Relaxed structures from a DFT study of an O vacancy near the interface of monoclinic HfO2(001) on amorphous SiO2

They can include metastable forms and reference structures, such as a clean host or a free molecule. Learned potentials proposed many of the starting structures, and made any amorphous part.

A periodic cell (Hf50O177Si39, charge +2), relaxed in HSE06:
266
Lattice="11.4649 0 0 0.1224 11.5557 0 0 0 26.6217" pbc="T T T"
O 0.521 4.12 0.042
O 10.487 1.872 0.083
O 2.885 8.689 0.083
O 7.942 8.881 0.094
O 3.449 11.364 0.108
O 1.21 6.772 0.238
O 6.116 4.193 0.301
O 2.771 2.339 0.505
O 9.633 5.333 0.541
O 0.593 9.341 0.508
O 7.455 0.315 0.578
Hf 5.696 11.442 0.606
O 5.485 7.06 0.723
Hf 3.575 6.829 0.889
Hf 9.996 9.059 0.947
Hf 0.771 2.282 1.198
Hf 7.724 4.551 1.222
Hf 9.116 0.844 1.369
Hf 4.689 3.235 1.363
Hf 2.396 10.138 1.547
Hf 0.12 5.631 1.571
Hf 6.811 8.066 1.659
O 1.183 0.36 1.777
O 8.288 2.748 1.799
O 3.595 4.972 1.763
O 5.821 9.797 1.878
O 10.626 7.406 2.01
O 5.444 1.507 2.355
O 10.11 10.75 2.384
O 0.89 3.825 2.533
O 7.729 6.228 2.461
O 3.264 8.396 2.573
O 10.804 1.802 2.723
O 8.604 8.725 2.715
O 6.286 4.085 2.819
O 3.81 11 2.835
O 1.621 6.311 2.873
O 8.113 0.608 3.244
O 3.509 2.905 3.205
O 10.305 5.169 3.232
O 1.223 9.784 3.273
O 5.858 7.639 3.469
Hf 0.201 0.053 3.625
Hf 7.128 2.342 3.641
Hf 2.604 4.675 3.679
Hf 9.488 7.02 3.686
Hf 4.816 9.403 3.744
Hf 3.95 1.12 4.005
Hf 10.837 3.409 4.128
Hf 6.299 5.756 4.148
Hf 1.751 7.986 4.12
Hf 8.65 10.367 4.058
O 1.913 0.859 4.411
O 8.833 3.079 4.513
O 4.303 5.439 4.499
O 6.635 10.092 4.462
O 11.211 7.617 4.582
O 5.837 1.39 5.02
O 10.515 10.612 5.03
O 1.274 3.703 5.097
O 8.199 5.986 5.117
O 3.62 8.322 5.179
O 11.126 1.525 5.325
O 6.588 3.868 5.382
O 8.94 8.435 5.382
O 4.374 10.774 5.41
O 2.05 6.141 5.453
O 3.569 2.149 5.874
O 1.349 9.034 5.941
O 8.255 11.405 5.876
O 10.476 4.441 5.955
O 5.941 6.71 6.027
Hf 1.569 1.823 6.249
Hf 8.473 4.101 6.326
Hf 10.84 8.68 6.33
Hf 6.285 11.047 6.271
Hf 3.912 6.44 6.357
Hf 9.879 0.48 6.663
Hf 5.287 2.866 6.656
Hf 7.713 7.377 6.746
Hf 0.737 5.139 6.782
Hf 3.077 9.726 6.755
O 2.113 11.512 7.026
O 6.772 9.21 7.105
O 8.935 2.279 7.151
O 4.377 4.664 7.185
O 11.263 6.927 7.268
O 6.151 1.167 7.628
O 10.821 10.349 7.622
O 1.622 3.443 7.714
O 8.545 5.711 7.774
O 3.971 8.009 7.808
O 0.065 1.364 7.924
O 7.002 3.676 7.995
O 2.401 6.017 8.104
O 9.286 8.243 8.095
O 4.799 10.582 8.052
O 8.706 0.077 8.48
O 4.21 2.565 8.461
O 1.958 9.376 8.547
O 11.097 4.758 8.616
O 6.585 7.022 8.673
Hf 5.687 8.802 8.813
Hf 1.034 11.202 8.831
Hf 7.862 1.889 8.878
Hf 3.295 4.345 8.981
Hf 10.184 6.546 9.084
Hf 4.626 0.808 9.184
Hf 0.13 2.961 9.347
Hf 9.319 9.904 9.337
Hf 7.072 5.198 9.422
Hf 2.428 7.677 9.502
O 2.685 0.35 9.594
O 9.608 2.433 9.85
O 7.197 9.583 9.913
O 5.103 4.857 9.955
O 0.509 7.119 9.957
O 11.173 10.239 10.123
O 6.46 0.746 10.256
O 1.998 3.306 10.304
O 8.892 5.341 10.407
O 4.397 8.63 10.441
O 0.46 1.055 10.524
O 7.282 3.227 10.525
O 2.958 5.763 10.714
O 9.669 7.833 10.804
O 4.282 1.769 10.985
O 8.982 10.979 11.142
O 11.212 3.895 11.236
O 1.964 8.758 11.26
Hf 2.312 1.255 11.462
Hf 9.187 3.585 11.564
O 6.672 6.153 11.614
Hf 6.122 2.091 11.799
Hf 4.763 5.654 11.825
Hf 11.5 8.103 11.823
Hf 7.228 10.353 11.788
Hf 10.796 11.522 11.807
Hf 1.508 4.58 12.056
Hf 3.622 9.342 12.151
O 3.142 11.181 12.164
Hf 8.42 6.921 12.495
O 5.037 3.768 12.612
O 7.757 8.751 12.619
O 1.451 6.716 12.668
O 11.027 9.794 12.656
O 9.663 1.61 12.805
O 2.516 2.841 12.83
O 7.23 0.616 12.921
O 7.614 3.005 13.012
O 4.012 7.466 13.004
O 5.46 10.457 12.952
O 0.783 0.536 13.075
O 9.323 4.872 13.106
O 10.496 6.957 13.277
O 3.243 5.185 13.39
O 4.743 1.496 13.533
Si 3.94 3.006 13.594
Si 8.28 1.674 13.662
O 0.42 4.608 13.675
Si 2.717 6.691 13.671
Si 10.562 5.44 14.011
O 1.718 9.67 14.168
Si 5.193 11.533 14.177
Si 0.91 11.156 14.386
O 8.102 6.798 14.452
O 3.991 10.857 14.977
O 10.886 10.909 15.001
O 3.819 3.281 15.127
O 2.374 7.296 15.119
O 6.145 0.211 15.337
O 8.211 1.641 15.275
Si 1.691 8.708 15.53
O 1.622 0.303 15.593
O 10.399 5.245 15.599
O 9.046 9.018 15.559
Si 8.288 7.59 15.832
O 0.148 8.575 15.921
Si 10.428 9.699 16
Si 6.893 1.333 16.232
Si 2.993 11.051 16.238
O 6.004 2.685 16.418
O 6.828 7.83 16.436
Si 4.599 3.505 16.52
O 2.52 9.543 16.64
O 4.739 5.1 16.688
O 9.1 6.834 17.033
Si 10.299 5.758 17.136
O 3.513 0.316 17.443
O 10.34 10.292 17.474
O 3.578 2.947 17.617
O 0.225 6.46 17.567
O 4.612 7.64 17.63
O 7.199 0.712 17.68
Si 6.106 8.274 17.794
Si 4.252 6.077 17.902
O 6.297 9.865 17.869
O 2.685 5.925 18.168
O 10.053 4.617 18.285
Si 3.123 1.604 18.372
O 1.546 1.56 18.665
Si 7.061 11.016 18.714
Si 1.258 6.3 18.8
Si 10.12 10.53 19.05
O 5.113 5.562 19.164
O 6.695 7.662 19.18
O 8.517 10.608 19.3
O 10.768 0.323 19.461
O 1.375 7.666 19.628
O 4.009 1.573 19.691
Si 10.77 4.316 19.744
O 0.701 5.135 19.765
Si 0.443 1.39 19.85
O 10.802 9.325 19.886
O 6.036 11.313 19.917
O 11.115 2.773 20.001
Si 6.207 6.375 20.025
O 7.464 5.434 20.333
Si 0.771 8.866 20.494
O 1.873 10.064 20.461
Si 4.877 0.695 20.718
O 9.851 4.779 20.992
O 1.257 0.939 21.194
O 5.466 6.772 21.416
O 5.86 1.678 21.521
Si 8.374 4.973 21.583
Si 2.256 11.173 21.594
O 3.866 11.458 21.594
O 5.24 4.166 21.968
O 0.559 8.447 22.049
O 7.764 3.564 22.163
Si 6.262 2.975 22.367
Si 5.043 5.676 22.524
O 8.329 6.154 22.717
O 1.748 10.563 23.027
O 3.55 5.815 23.062
Si 0.756 9.309 23.4
O 6.001 5.842 23.819
O 6.051 2.473 23.902
O 10.793 9.816 23.942
Si 7.397 6.596 23.982
O 7.137 8.165 24.239
O 10.147 0.713 24.308
O 11.247 3.007 24.402
O 1.695 4.728 24.353
Si 3.215 5.196 24.523
O 8.295 10.421 24.467
O 3.517 1.443 24.583
O 1.327 8.387 24.599
O 10.689 5.516 24.76
Si 9.821 10.779 24.772
Si 4.79 2.449 24.88
O 4.119 3.904 24.92
Si 0.324 4.385 25.049
Si 11.094 1.634 25.186
O 8.123 6.035 25.331
Si 7.289 9.423 25.257
O 1.123 1.105 25.686
O 3.463 6.248 25.67
O 5.957 10.212 25.681
Si 9.669 6.229 25.779
Si 2.758 1.125 25.977
O 10.139 7.731 26.02
Si 1.387 8.244 26.193
O 5.191 1.858 26.36
O 9.975 10.791 26.396

A periodic cell (Hf50O177Si39, charge +2), relaxed in HSE06:
266
Lattice="11.4649 0 0 0.1224 11.5557 0 0 0 26.6217" pbc="T T T"
O 10.491 1.854 0.1
O 0.526 4.104 0.054
O 2.889 8.674 0.093
O 7.944 8.861 0.1
O 3.456 11.347 0.131
O 1.21 6.759 0.236
O 6.128 4.175 0.308
O 2.776 2.321 0.519
O 9.629 5.32 0.538
O 0.597 9.325 0.523
O 7.464 0.294 0.591
Hf 5.704 11.425 0.619
O 5.482 7.042 0.742
Hf 3.572 6.811 0.902
Hf 9.999 9.041 0.958
Hf 0.776 2.26 1.215
Hf 7.732 4.53 1.236
Hf 9.121 0.826 1.39
Hf 4.698 3.218 1.374
Hf 0.121 5.614 1.578
Hf 2.4 10.116 1.567
Hf 6.81 8.053 1.671
O 1.189 0.339 1.797
O 8.295 2.727 1.817
O 3.591 4.947 1.763
O 5.818 9.783 1.891
O 10.627 7.387 2.019
O 5.448 1.483 2.365
O 10.114 10.729 2.402
O 0.891 3.807 2.54
O 7.728 6.209 2.466
O 3.265 8.375 2.582
O 10.809 1.78 2.74
O 8.605 8.708 2.724
O 6.286 4.061 2.823
O 1.621 6.294 2.88
O 3.807 10.973 2.871
O 3.518 2.886 3.218
O 10.304 5.146 3.236
O 8.117 0.587 3.263
O 1.222 9.762 3.293
O 5.87 7.629 3.485
Hf 0.2 0.031 3.647
Hf 7.127 2.32 3.656
Hf 2.606 4.655 3.686
Hf 9.489 7.001 3.696
Hf 4.818 9.382 3.77
Hf 3.95 1.101 4.023
Hf 10.844 3.388 4.14
Hf 1.75 7.965 4.138
Hf 8.651 10.344 4.08
Hf 6.299 5.735 4.152
O 1.911 0.835 4.425
O 8.84 3.045 4.53
O 4.3 5.441 4.482
O 6.635 10.081 4.48
O 11.208 7.595 4.602
O 5.84 1.37 5.039
O 1.278 3.681 5.098
O 8.204 5.965 5.119
O 10.518 10.59 5.061
O 3.611 8.309 5.179
O 11.121 1.503 5.348
O 6.592 3.847 5.377
O 8.938 8.425 5.386
O 2.048 6.123 5.464
O 4.385 10.748 5.463
O 3.565 2.106 5.881
O 8.255 11.379 5.902
O 10.483 4.42 5.965
O 5.941 6.67 6.032
O 1.348 9.007 5.978
Hf 1.567 1.794 6.265
Hf 8.477 4.07 6.33
Hf 10.835 8.669 6.348
Hf 6.293 11.011 6.309
Hf 3.912 6.418 6.363
Hf 9.874 0.46 6.703
Hf 5.285 2.839 6.654
Hf 7.712 7.355 6.747
Hf 0.743 5.119 6.788
Hf 3.074 9.705 6.783
O 2.09 11.481 7.048
O 4.322 4.615 7.134
O 6.728 9.168 7.115
O 8.938 2.26 7.199
O 11.288 6.92 7.292
O 6.139 1.125 7.67
O 1.605 3.417 7.704
O 10.815 10.327 7.671
O 8.578 5.677 7.762
O 3.96 8.005 7.778
O 0.045 1.331 7.947
O 6.997 3.645 7.98
O 2.423 6 8.144
O 9.292 8.23 8.091
O 4.769 10.538 8.174
O 4.221 2.557 8.434
O 8.679 0.055 8.517
O 11.111 4.755 8.622
O 6.669 7.021 8.624
O 2.011 9.375 8.635
Hf 5.665 8.725 8.846
Hf 7.828 1.871 8.921
Hf 1.052 11.187 8.874
Hf 3.288 4.302 8.989
Hf 10.216 6.547 9.089
Hf 4.615 0.814 9.224
Hf 0.07 2.932 9.33
Hf 7.127 5.185 9.384
Hf 9.327 9.872 9.368
O 2.648 0.476 9.571
Hf 2.492 7.646 9.559
O 5.097 5.008 9.806
O 9.562 2.394 9.899
O 7.137 9.589 9.923
O 0.54 7.11 10.03
O 11.193 10.2 10.179
O 1.902 3.285 10.273
O 6.375 0.782 10.392
O 8.949 5.346 10.38
O 4.478 7.863 10.39
O 7.247 3.284 10.534
O 0.44 1.059 10.552
O 2.868 5.645 10.771
O 9.687 7.91 10.778
O 4.202 1.993 10.909
O 8.975 10.983 11.143
O 11.134 3.889 11.216
O 2.107 8.795 11.393
Hf 2.316 1.393 11.455
Hf 4.806 6.097 11.503
O 6.773 6.215 11.475
Hf 9.105 3.594 11.581
Hf 10.647 0.006 11.816
Hf 11.55 8.188 11.807
Hf 7.186 10.403 11.779
Hf 5.946 2.212 11.912
Hf 1.364 4.632 11.973
O 3.201 11.227 11.969
Hf 8.452 6.996 12.444
O 4.942 4.066 12.57
O 7.767 8.803 12.598
O 1.434 6.739 12.7
O 11.076 9.865 12.717
O 9.623 1.604 12.845
O 2.471 3.028 12.793
Hf 3.368 9.569 12.787
O 7.207 0.537 13.025
O 7.567 2.979 13.045
O 5.424 10.312 12.99
O 0.811 0.611 13.082
O 9.247 4.928 13.094
O 3.959 7.471 13.081
O 10.498 6.998 13.214
O 4.817 1.377 13.386
Si 3.723 3.708 13.596
O 0.329 4.627 13.639
Si 8.229 1.64 13.694
Si 2.66 6.725 13.736
O 3.049 5.186 13.777
Si 10.501 5.489 13.983
Si 5.281 11.544 14.117
O 1.697 9.746 14.187
O 8.153 6.885 14.425
Si 0.851 11.282 14.408
O 3.943 10.821 14.808
O 3.976 3.148 15.04
O 10.849 11.032 15.037
O 2.301 7.389 15.158
O 8.159 1.609 15.311
O 6.045 0.181 15.44
O 1.635 0.36 15.59
O 10.38 5.33 15.581
Si 1.632 8.775 15.597
O 8.993 9.137 15.568
Si 8.288 7.667 15.808
O 0.091 8.703 15.943
Si 10.362 9.822 16.028
Si 3.032 11.097 16.163
Si 6.859 1.302 16.288
O 6.815 7.839 16.406
O 6.01 2.667 16.538
Si 4.598 3.469 16.491
O 4.687 5.076 16.633
O 2.53 9.616 16.632
O 9.128 6.95 17.017
Si 10.302 5.846 17.116
O 3.604 0.347 17.337
O 3.505 2.946 17.548
O 0.243 6.53 17.54
O 10.297 10.4 17.502
O 4.611 7.611 17.607
O 7.207 0.669 17.723
Si 6.106 8.243 17.784
Si 4.243 6.047 17.87
O 6.298 9.83 17.901
O 2.677 5.925 18.159
Si 3.139 1.584 18.317
O 10.053 4.701 18.26
O 1.571 1.442 18.636
Si 1.263 6.352 18.786
Si 7.052 10.981 18.754
O 5.117 5.509 19.112
Si 10.102 10.561 19.095
O 6.701 7.601 19.15
O 8.503 10.582 19.365
O 10.735 0.355 19.527
O 4.046 1.562 19.622
O 1.418 7.726 19.598
Si 10.773 4.358 19.708
Si 0.458 1.4 19.832
O 0.674 5.223 19.767
O 11.187 2.821 19.885
O 10.819 9.339 19.873
O 6.014 11.268 19.947
Si 6.197 6.321 19.996
O 7.45 5.384 20.323
Si 0.792 8.901 20.488
O 1.868 10.12 20.46
Si 4.874 0.704 20.703
O 9.842 4.737 20.973
O 1.255 0.995 21.2
O 5.438 6.734 21.373
O 5.871 1.687 21.484
Si 8.371 4.95 21.576
Si 2.244 11.222 21.604
O 3.849 11.516 21.599
O 5.233 4.149 21.972
O 0.588 8.467 22.039
O 7.763 3.554 22.182
Si 6.26 2.962 22.368
Si 5.037 5.663 22.514
O 8.335 6.152 22.688
O 1.736 10.595 23.029
O 3.551 5.804 23.068
Si 0.763 9.321 23.401
O 6.011 5.848 23.792
O 6.041 2.434 23.891
O 10.79 9.806 23.935
Si 7.411 6.594 23.962
O 7.15 8.16 24.231
O 10.153 0.7 24.322
O 11.255 2.989 24.417
O 1.707 4.705 24.364
Si 3.225 5.18 24.531
O 8.298 10.414 24.479
O 3.513 1.425 24.598
O 1.336 8.403 24.603
O 10.704 5.503 24.765
Si 9.825 10.766 24.782
Si 4.791 2.427 24.885
O 4.135 3.889 24.917
Si 0.334 4.369 25.062
Si 11.099 1.619 25.204
O 8.138 6.024 25.303
Si 7.294 9.409 25.264
O 1.126 1.085 25.706
O 3.472 6.232 25.677
O 5.961 10.195 25.69
Si 9.676 6.216 25.776
Si 2.762 1.106 25.997
O 10.145 7.718 26.024
Si 1.39 8.235 26.199
O 5.197 1.841 26.365
O 9.983 10.77 26.405

A periodic cell (Hf50O177Si39, charge +1, net moment 1 μB), relaxed in HSE06:
266
Lattice="11.4649 0 0 0.1224 11.5557 0 0 0 26.6217" pbc="T T T"
O 0.531 4.093 0.049
O 10.501 1.843 0.1
O 2.885 8.658 0.089
O 7.945 8.853 0.102
O 3.46 11.337 0.11
O 1.194 6.748 0.219
O 6.143 4.163 0.306
O 2.784 2.31 0.512
O 9.639 5.306 0.533
O 0.596 9.318 0.511
O 7.464 0.281 0.602
Hf 5.702 11.42 0.645
O 5.466 7.03 0.753
Hf 3.556 6.795 0.928
Hf 10.003 9.028 0.961
Hf 0.786 2.247 1.213
Hf 7.747 4.508 1.237
Hf 9.129 0.808 1.392
Hf 4.714 3.204 1.379
Hf 0.128 5.599 1.576
Hf 2.408 10.108 1.554
Hf 6.817 8.023 1.668
O 1.198 0.329 1.786
O 8.307 2.707 1.811
O 3.608 4.921 1.761
O 5.839 9.759 1.887
O 10.631 7.37 2.008
O 5.461 1.465 2.36
O 10.125 10.71 2.397
O 0.903 3.791 2.538
O 7.739 6.188 2.46
O 3.28 8.368 2.571
O 10.821 1.762 2.736
O 8.614 8.687 2.718
O 6.3 4.039 2.822
O 1.659 6.283 2.837
O 3.833 10.967 2.831
O 3.531 2.865 3.221
O 10.322 5.131 3.231
O 8.135 0.571 3.268
O 1.236 9.748 3.271
O 5.884 7.605 3.486
Hf 0.213 0.014 3.645
Hf 7.141 2.304 3.666
Hf 2.614 4.634 3.685
Hf 9.495 6.984 3.697
Hf 4.833 9.366 3.755
Hf 3.966 1.077 4.026
Hf 10.852 3.368 4.144
Hf 1.764 7.948 4.122
Hf 8.664 10.321 4.082
Hf 6.313 5.712 4.157
O 1.93 0.804 4.422
O 8.849 3.043 4.513
O 4.316 5.407 4.478
O 6.651 10.056 4.465
O 11.222 7.578 4.574
O 5.856 1.343 5.03
O 10.535 10.57 5.047
O 1.293 3.655 5.099
O 8.214 5.945 5.114
O 3.632 8.274 5.162
O 11.144 1.481 5.339
O 6.602 3.81 5.381
O 2.06 6.093 5.422
O 8.95 8.399 5.374
O 4.392 10.731 5.41
O 3.587 2.081 5.893
O 1.361 8.993 5.93
O 8.274 11.333 5.91
O 10.489 4.395 5.957
O 5.952 6.628 6.035
Hf 1.586 1.762 6.273
Hf 8.482 4.061 6.336
Hf 10.849 8.64 6.336
Hf 6.298 10.98 6.3
Hf 3.924 6.381 6.356
Hf 9.899 0.431 6.701
Hf 5.311 2.795 6.681
Hf 0.758 5.085 6.779
Hf 7.71 7.346 6.76
Hf 3.093 9.671 6.755
O 8.956 2.24 7.15
O 4.366 4.577 7.148
O 6.727 9.137 7.101
O 2.142 11.469 7.054
O 11.291 6.877 7.246
O 6.177 1.09 7.648
O 10.859 10.296 7.647
O 1.637 3.381 7.709
O 8.566 5.664 7.764
O 3.986 7.968 7.765
O 0.089 1.304 7.947
O 7.013 3.632 7.992
O 2.426 5.945 8.053
O 9.32 8.209 8.055
O 4.797 10.516 8.065
O 8.772 0.06 8.51
O 4.248 2.488 8.498
O 1.991 9.319 8.524
O 11.137 4.721 8.617
O 6.654 7.017 8.659
Hf 7.893 1.861 8.895
Hf 5.681 8.763 8.893
Hf 1.07 11.135 8.867
Hf 3.3 4.261 8.969
Hf 10.214 6.52 9.068
Hf 4.658 0.713 9.238
Hf 0.147 2.912 9.364
Hf 7.095 5.19 9.423
Hf 9.351 9.84 9.367
Hf 2.467 7.581 9.458
O 2.707 0.273 9.653
O 7.277 9.579 9.813
O 9.623 2.424 9.867
O 5.091 4.91 9.878
O 0.516 7.107 9.933
O 11.223 10.156 10.181
O 6.515 0.781 10.269
O 2.007 3.221 10.296
O 8.939 5.358 10.39
O 4.429 7.918 10.4
O 0.471 1.003 10.544
O 7.31 3.257 10.522
O 2.862 5.65 10.655
O 9.677 7.904 10.744
O 4.297 1.694 11.029
O 2.09 8.809 11.147
O 8.979 10.963 11.145
O 11.236 3.873 11.245
Hf 2.321 1.212 11.52
O 6.706 6.133 11.54
Hf 9.207 3.613 11.577
Hf 4.727 5.855 11.679
Hf 0.098 8.215 11.738
Hf 7.131 10.438 11.693
Hf 6.122 2.168 11.802
Hf 10.775 11.535 11.834
Hf 3.845 9.387 11.922
Hf 1.536 4.595 12.027
O 3.074 11.12 12.248
Hf 8.418 6.999 12.428
O 5.017 3.86 12.507
O 7.593 8.762 12.469
O 1.459 6.83 12.593
O 11.018 9.827 12.693
O 9.648 1.644 12.805
O 2.533 2.89 12.831
O 7.218 0.668 12.897
O 7.614 3.06 13.028
O 4.003 7.647 13.01
O 5.449 10.52 13.022
O 0.737 0.615 13.133
O 9.343 4.928 13.084
O 10.49 7.04 13.193
O 3.276 5.34 13.302
Si 3.975 3.114 13.547
O 4.762 1.593 13.56
Si 2.705 6.832 13.618
Si 8.262 1.71 13.658
O 0.458 4.734 13.652
Si 10.58 5.543 13.956
Si 5.029 0.055 14.208
O 1.62 9.786 14.253
O 8.093 6.889 14.395
Si 0.846 11.249 14.457
O 3.924 11.024 15.028
O 10.803 10.997 15.037
O 3.873 3.461 15.07
O 2.308 7.378 15.082
O 8.198 1.681 15.274
O 6.131 0.255 15.353
O 10.405 5.341 15.549
Si 1.632 8.782 15.545
O 8.989 9.084 15.56
O 1.531 0.38 15.699
Si 8.253 7.64 15.798
O 0.091 8.644 15.972
Si 10.369 9.765 16.015
Si 6.883 1.378 16.232
Si 2.926 11.113 16.286
O 5.994 2.73 16.428
O 6.793 7.842 16.428
Si 4.6 3.569 16.499
O 2.49 9.586 16.667
O 4.765 5.15 16.751
O 9.063 6.874 16.998
Si 10.277 5.817 17.091
O 3.451 0.33 17.527
O 3.537 2.969 17.539
O 10.251 10.339 17.498
O 0.19 6.522 17.556
O 7.195 0.759 17.684
O 4.592 7.693 17.653
Si 6.097 8.305 17.793
Si 4.222 6.134 17.927
O 6.32 9.892 17.868
O 2.648 5.978 18.145
O 10.035 4.662 18.237
Si 3.092 1.672 18.373
O 1.518 1.659 18.69
Si 7.038 11.068 18.713
Si 1.223 6.353 18.78
Si 10.076 10.584 19.072
O 5.026 5.635 19.231
O 6.673 7.689 19.187
O 8.478 10.681 19.358
O 10.746 0.371 19.462
O 1.34 7.715 19.618
O 3.989 1.696 19.694
Si 10.735 4.367 19.704
O 0.67 5.179 19.738
Si 0.406 1.45 19.856
O 10.762 9.377 19.908
O 5.967 11.371 19.877
O 11.06 2.824 19.996
Si 6.169 6.42 20.049
O 7.412 5.451 20.328
Si 0.739 8.911 20.491
O 1.833 10.115 20.456
Si 4.836 0.766 20.694
O 9.815 4.839 20.949
O 1.208 0.988 21.206
O 5.847 1.706 21.516
O 5.471 6.814 21.466
Si 8.346 5 21.564
Si 2.217 11.222 21.588
O 3.821 11.526 21.564
O 5.236 4.191 21.981
O 0.556 8.472 22.045
O 7.758 3.584 22.152
Si 6.257 2.995 22.37
Si 5.041 5.696 22.552
O 8.31 6.175 22.703
O 1.73 10.594 23.023
O 3.548 5.823 23.091
Si 0.756 9.323 23.402
O 6.002 5.839 23.845
O 6.058 2.476 23.901
Si 7.398 6.6 23.988
O 10.789 9.808 23.95
O 7.131 8.165 24.248
O 10.147 0.699 24.326
O 11.252 2.983 24.414
O 1.704 4.699 24.358
Si 3.219 5.179 24.545
O 8.293 10.412 24.485
O 3.531 1.427 24.59
O 1.339 8.4 24.595
O 10.7 5.494 24.761
Si 9.819 10.765 24.791
Si 4.803 2.434 24.89
O 4.129 3.888 24.926
Si 0.333 4.362 25.059
Si 11.104 1.612 25.202
O 8.138 6.028 25.319
Si 7.287 9.414 25.278
O 1.135 1.079 25.688
O 3.457 6.222 25.698
O 5.957 10.2 25.701
Si 9.681 6.211 25.778
Si 2.771 1.101 25.984
O 10.145 7.715 26.016
Si 1.388 8.225 26.191
O 5.206 1.836 26.365
O 9.978 10.768 26.412
